Relaxed structures from a DFT study of a 4-layer stack of WSe2 in AbA BcB CbC BcB stacking; sites lettered from the bottom, anions in capitals

They can include metastable forms, forms that only their symmetry keeps from distorting, and reference structures, such as a clean host or a free molecule. Many lattices were held, and may come from another functional.

A free-standing sheet (8 Se and 4 W atoms), relaxed in r2SCAN+rVV10:
12
Lattice="2.8606 -1.6516 0 2.8606 1.6516 0 0 0 37" pbc="T T F"
Se 0 0 6.932
W 1.907 0 8.598
Se 0 0 10.266
Se 1.907 0 13.54
W 3.814 0 15.207
Se 1.907 0 16.875
Se 3.814 0 20.131
W 1.907 0 21.799
Se 3.814 0 23.467
Se 1.907 0 26.727
W 3.814 0 28.395
Se 1.907 0 30.062

A free-standing sheet (8 Se and 4 W atoms), relaxed in rev-vdW-DF2:
12
Lattice="2.857 -1.6495 0 2.857 1.6495 0 0 0 38" pbc="T T F"
Se 0 0 7.479
W 1.905 0 9.165
Se 0 0 10.853
Se 1.905 0 14.037
W 3.809 0 15.724
Se 1.905 0 17.413
Se 3.809 0 20.59
W 1.905 0 22.278
Se 3.809 0 23.967
Se 1.905 0 27.143
W 3.809 0 28.832
Se 1.905 0 30.518

A free-standing sheet (8 Se and 4 W atoms), relaxed in optB86b-vdW:
12
Lattice="2.855 -1.6483 0 2.855 1.6483 0 0 0 38" pbc="T T F"
Se 0 0 7.455
W 1.903 0 9.141
Se 0 0 10.831
Se 1.903 0 14.029
W 3.807 0 15.717
Se 1.903 0 17.407
Se 3.807 0 20.597
W 1.903 0 22.286
Se 3.807 0 23.975
Se 1.903 0 27.165
W 3.807 0 28.855
Se 1.903 0 30.541

A free-standing sheet (8 Se and 4 W atoms), relaxed in LDA:
12
Lattice="2.8167 -1.6262 0 2.8167 1.6262 0 0 0 37" pbc="T T F"
Se 0 0 7.196
W 1.878 0 8.866
Se 0 0 10.539
Se 1.878 0 13.621
W 3.756 0 15.293
Se 1.878 0 16.967
Se 3.756 0 20.04
W 1.878 0 21.713
Se 3.756 0 23.387
Se 1.878 0 26.453
W 3.756 0 28.127
Se 1.878 0 29.797
